Relaxed structures from a DFT study of the aqueous equilibrium [Zr(OH)2(H2O)6]²⁺ + NH2OH ⇌ [Zr(NH2O)(OH)(H2O)5]²⁺ + 2 H2O; ligand, in any protonation state: hydroxylamine

They can include metastable forms and fragments. Learned potentials proposed many of the starting structures.

A dissolved species (13 H, 1 N, 7 O and 1 Zr atoms, charge +2, singlet), relaxed in B3LYP-D4 in a continuum of water:
22
pbc="F F F"
Zr -0.348 -0.083 -0.275
N 0.187 3.002 -0.061
O 0.74 1.768 -0.368
H -0.821 2.844 0.186
H 0.678 3.432 0.736
O 0.745 -0.402 1.743
O -1.907 -1.367 0.814
O -0.956 -0.392 -2.111
O 1.922 -0.386 -1.105
O -1.734 1.277 0.261
O 0.182 -2.478 -0.392
H 0.253 3.637 -0.871
H 1.694 -0.2 1.795
H 0.612 -1.229 2.237
H -2.401 -1.015 1.573
H -1.698 -2.297 1.004
H -0.728 -0.986 -2.842
H 2.436 -1.125 -0.741
H 2.472 0.407 -0.99
H -2.673 1.138 0.453
H 0.474 -2.77 -1.272
H 0.87 -2.777 0.225

A dissolved species (11 H, 1 N, 6 O and 1 Zr atoms, charge +2, singlet), relaxed in B3LYP-D4 in a continuum of water:
19
pbc="F F F"
Zr 0.242 0.257 -0.716
N -0.098 1.878 1.95
O -0.266 1.815 0.583
H 0.017 0.928 2.352
H 0.738 2.437 2.191
O 0.539 -1.795 -1.615
O 0.243 -0.873 1.309
O 2.193 0.346 -0.61
O -1.887 -0.555 -0.642
O -0.188 1.223 -2.34
H -0.789 1.563 -3.014
H 2.939 -0.143 -0.237
H -2.434 -0.488 -1.443
H -0.496 -1.453 1.562
H -0.162 -2.466 -1.566
H 1.057 -1.341 1.559
H -0.92 2.324 2.387
H 1.385 -2.257 -1.488
H -2.114 -1.402 -0.222

A dissolved species (13 H, 1 N, 7 O and 1 Zr atoms, charge +2, singlet), relaxed in B3LYP-D4 in a continuum of water:
22
pbc="F F F"
Zr -0.04 0.285 -0.027
N -2.045 1.022 -0.647
O -1.055 1.02 -1.649
H -2.383 1.973 -0.468
H -2.822 0.403 -0.901
O -1.168 -1.698 -0.196
O 1.841 1.31 -0.891
O -1.105 -0.226 1.972
O 0.826 -1.018 -1.791
O 0.227 2.013 0.958
O 1.54 -0.956 1.053
H 2.475 -0.853 0.809
H 2.206 2.012 -0.327
H 1.708 -1.41 -1.677
H -1.551 -2.119 0.59
H -0.344 2.26 1.699
H -1.809 0.383 2.253
H 0.828 -0.602 -2.669
H 1.392 -1.907 1.188
H -0.804 -2.395 -0.766
H 2.591 0.808 -1.248
H -0.508 -0.304 2.735

A dissolved species (11 H, 1 N, 6 O and 1 Zr atoms, charge +2, singlet), relaxed in B3LYP-D4 in a continuum of water:
19
pbc="F F F"
Zr 0.317 -0.27 -0.085
N -0.448 -1.622 -1.67
O -0.422 -2.158 -0.37
H 0.159 -2.154 -2.303
H -1.405 -1.584 -2.036
O 0.202 1.285 -1.699
O 0.13 -1.06 2.001
O 0.822 1.595 1.131
O 2.202 -0.561 -0.325
O -1.797 0.51 0.258
H 0.308 2.222 -1.464
H -0.439 1.245 -2.429
H 0.176 -0.475 2.775
H -0.454 -1.803 2.228
H 1.684 1.655 1.576
H 0.167 1.982 1.736
H 3.157 -0.472 -0.418
H -2.054 1.424 0.052
H -2.305 0.242 1.043

A dissolved species with 12 outer waters (37 H, 1 N, 19 O and 1 Zr atoms, charge +2, singlet), relaxed in B3LYP-D4 in a continuum of water:
58
pbc="F F F"
Zr -0.527 1.094 -0.224
N -2.385 2.23 -0.804
O -1.509 1.915 -1.864
H -2.492 3.245 -0.715
H -3.296 1.783 -0.948
O -2.045 -0.573 -0.214
O 1.48 1.818 -1.193
O -1.475 0.975 1.882
O 0.177 -0.295 -1.901
O 0.062 2.847 0.631
O 0.854 -0.258 0.834
H 1.834 -0.114 0.857
H 2.063 2.368 -0.646
H 0.846 -1.004 -1.741
H -2.168 -1.076 0.625
H -0.522 3.332 1.251
H -1.671 0.062 2.197
H -0.331 -0.529 -2.717
H 0.657 -1.207 1.056
H -2.106 -1.258 -0.95
H 2.035 1.149 -1.624
H -0.926 1.383 2.599
O -1.349 4.263 2.663
H -0.975 3.597 3.278
H -2.305 4.106 2.68
O -0.11 -3.898 -1.014
H 0.697 -3.442 -1.357
H 0.021 -4.842 -1.189
O -1.265 -0.976 -4.096
H -1.797 -0.162 -4.303
H -0.799 -1.221 -4.909
O 3.223 -2.495 0.951
H 4.026 -3.018 1.093
H 3.454 -1.576 1.198
O 0.015 2.134 3.852
H 0.92 2.233 3.473
H 0.117 1.714 4.719
O 0.485 -2.847 1.477
H 1.46 -2.939 1.513
H 0.22 -3.311 0.647
O 2.208 2.519 2.219
H 2.68 3.359 2.327
H 1.47 2.7 1.568
O -1.908 -1.683 2.268
H -2.537 -2.206 2.787
H -1.078 -2.204 2.205
O 3.452 0.336 1.166
H 3.917 0.612 0.361
H 3.141 1.177 1.592
O -2.27 -2.491 -2.009
H -1.969 -2.084 -2.851
H -1.526 -3.073 -1.726
O -2.689 1.308 -4.214
H -2.441 1.969 -4.878
H -2.268 1.614 -3.37
O 2.024 -2.292 -1.544
H 2.537 -2.365 -0.703
H 2.664 -2.405 -2.262

A dissolved species with 12 outer waters (37 H, 1 N, 19 O and 1 Zr atoms, charge +2, singlet), relaxed in B3LYP-D4 in a continuum of water:
58
pbc="F F F"
Zr -0.004 0.715 -0.283
N -2.073 1.555 -0.544
O -1.181 1.772 -1.612
H -2.388 2.446 -0.146
H -2.867 0.983 -0.845
O -1.163 -1.206 -0.521
O 1.74 1.812 -1.307
O -0.822 0.107 1.74
O 0.558 -0.348 -2.303
O 0.429 2.354 0.934
O 1.67 -0.565 0.456
H 2.293 -0.872 -0.251
H 1.994 2.696 -0.944
H 1.391 -0.874 -2.234
H -1.451 -1.72 0.274
H 0.408 2.152 1.881
H -1.45 0.74 2.188
H 0.709 0.283 -3.046
H 1.396 -1.408 0.926
H -0.907 -1.877 -1.199
H 1.679 1.907 -2.288
H -0.233 -0.266 2.439
O 2.858 -1.696 -1.673
H 3.737 -1.66 -2.078
H 2.665 -2.642 -1.465
O 2.126 4.17 0.018
H 1.498 3.613 0.553
H 2.949 4.194 0.529
O -1.75 -2.894 1.512
H -1.955 -2.619 2.443
H -2.281 -3.684 1.333
O -0.511 -3.305 -2.174
H -0.313 -3.037 -3.086
H -1.237 -3.945 -2.252
O -1.999 -2.074 4.095
H -1.088 -1.707 4.122
H -2.581 -1.304 4.188
O 1.148 1.733 -3.962
H 1.687 1.754 -4.766
H 0.337 2.277 -4.136
O 1.8 -4.067 -0.875
H 2.103 -4.969 -1.061
H 0.959 -3.947 -1.378
O 1.025 -2.922 1.533
H 1.365 -3.461 0.784
H 0.045 -3.018 1.497
O -1.739 3.985 1.266
H -0.863 3.554 1.105
H -1.543 4.863 1.627
O -2.555 1.842 2.808
H -2.434 2.008 3.755
H -2.328 2.694 2.362
O 0.609 -1.168 3.679
H 1.289 -0.77 4.244
H 1.057 -1.853 3.145
O -1.242 3.025 -4.011
H -1.378 2.66 -3.104
H -1.192 3.986 -3.895

A dissolved species with 12 outer waters (35 H, 1 N, 18 O and 1 Zr atoms, charge +2, singlet), relaxed in B3LYP-D4 in a continuum of water:
55
pbc="F F F"
Zr 1.471 -0.798 -0.837
N 1.023 -2.382 -2.352
O 0.95 -2.786 -1.005
H 1.738 -2.915 -2.857
H 0.107 -2.467 -2.808
O 1.448 0.506 -2.638
O 1.155 -1.42 1.314
O 1.745 1.151 0.318
O 3.419 -0.939 -0.842
O -0.664 -0.138 -0.753
H 1.577 1.469 -2.445
H 0.632 0.463 -3.222
H 0.753 -0.758 1.901
H 0.653 -2.291 1.461
H 2.601 1.195 0.844
H 1.011 1.38 0.953
H 4.262 -0.483 -0.733
H -0.878 0.777 -1.11
H -1.183 -0.25 0.1
O -2.182 3.244 0.681
H -1.466 2.859 1.24
H -2.241 4.181 0.92
O -0.118 -3.672 1.486
H -1.045 -3.47 1.754
H -0.144 -3.805 0.522
O 1.508 3.026 -1.682
H 1.747 2.601 -0.829
H 2.124 3.761 -1.819
O -1.902 -1.678 -2.778
H -2.858 -1.828 -2.738
H -1.668 -1.217 -1.945
O -0.283 1.719 1.995
H -0.879 0.929 2.01
H -0.037 1.891 2.917
O -0.827 0.57 -4.02
H -1.198 1.254 -3.43
H -1.287 -0.254 -3.737
O -4.155 1.35 1.036
H -4.598 1.191 0.189
H -3.559 2.119 0.874
O 4.016 1.163 1.677
H 4.007 0.253 2.066
H 4.016 1.768 2.435
O 3.763 -1.44 2.487
H 3.675 -1.607 3.438
H 2.86 -1.551 2.124
O -2.028 -0.297 1.489
H -2.258 -1.189 1.834
H -2.879 0.191 1.35
O -1.198 2.293 -1.708
H -0.312 2.71 -1.763
H -1.632 2.735 -0.941
O -2.619 -2.867 2.35
H -2.761 -2.994 3.302
H -3.401 -3.254 1.925

A dissolved species with 12 outer waters (35 H, 1 N, 18 O and 1 Zr atoms, charge +2, singlet), relaxed in B3LYP-D4 in a continuum of water:
55
pbc="F F F"
Zr 1.26 -0.877 -0.414
N 0.406 -2.064 -2.112
O 0.356 -2.686 -0.85
H 0.973 -2.611 -2.767
H -0.538 -1.917 -2.485
O 1.259 0.739 -1.89
O 1.09 -1.798 1.606
O 2.092 0.77 0.854
O 3.144 -1.42 -0.791
O -0.777 -0.001 0.025
H 1.312 1.694 -1.604
H 0.641 0.713 -2.681
H 0.838 -1.216 2.369
H 0.453 -2.562 1.651
H 2.957 0.523 1.265
H 1.556 1.301 1.519
H 3.766 -1.123 -1.47
H -0.875 0.998 0.127
H -1.313 -0.431 0.747
O -0.974 -6.159 2.425
H -0.309 -6.315 3.114
H -1.819 -6.379 2.848
O -2.122 -1.269 1.977
H -1.852 -2.208 1.827
H -3.09 -1.256 2.011
O 1.178 3.325 -1.252
H 1.932 3.744 -0.808
H 1.028 3.835 -2.089
O -3.367 3.693 -0.422
H -3.933 3.931 0.33
H -3.902 3.068 -0.938
O 0.71 4.65 -3.581
H 0.942 4.118 -4.359
H -0.229 4.863 -3.702
O 0.595 2.122 2.551
H 0.241 1.333 3.02
H -0.099 2.379 1.904
O -0.107 -0.337 3.558
H -0.971 -0.637 3.187
H -0.099 -0.61 4.488
O -2.339 -0.489 -2.278
H -1.913 -0.281 -1.417
H -3.241 -0.142 -2.215
O -0.457 0.642 -3.894
H -1.242 0.294 -3.401
H -0.705 1.536 -4.178
O 4.48 -0.361 1.465
H 4.474 -0.944 2.239
H 4.18 -0.926 0.718
O -0.883 -3.616 1.431
H -0.757 -3.675 0.465
H -0.922 -4.539 1.783
O -0.955 2.596 0.313
H -1.814 3.005 0.053
H -0.258 2.977 -0.272
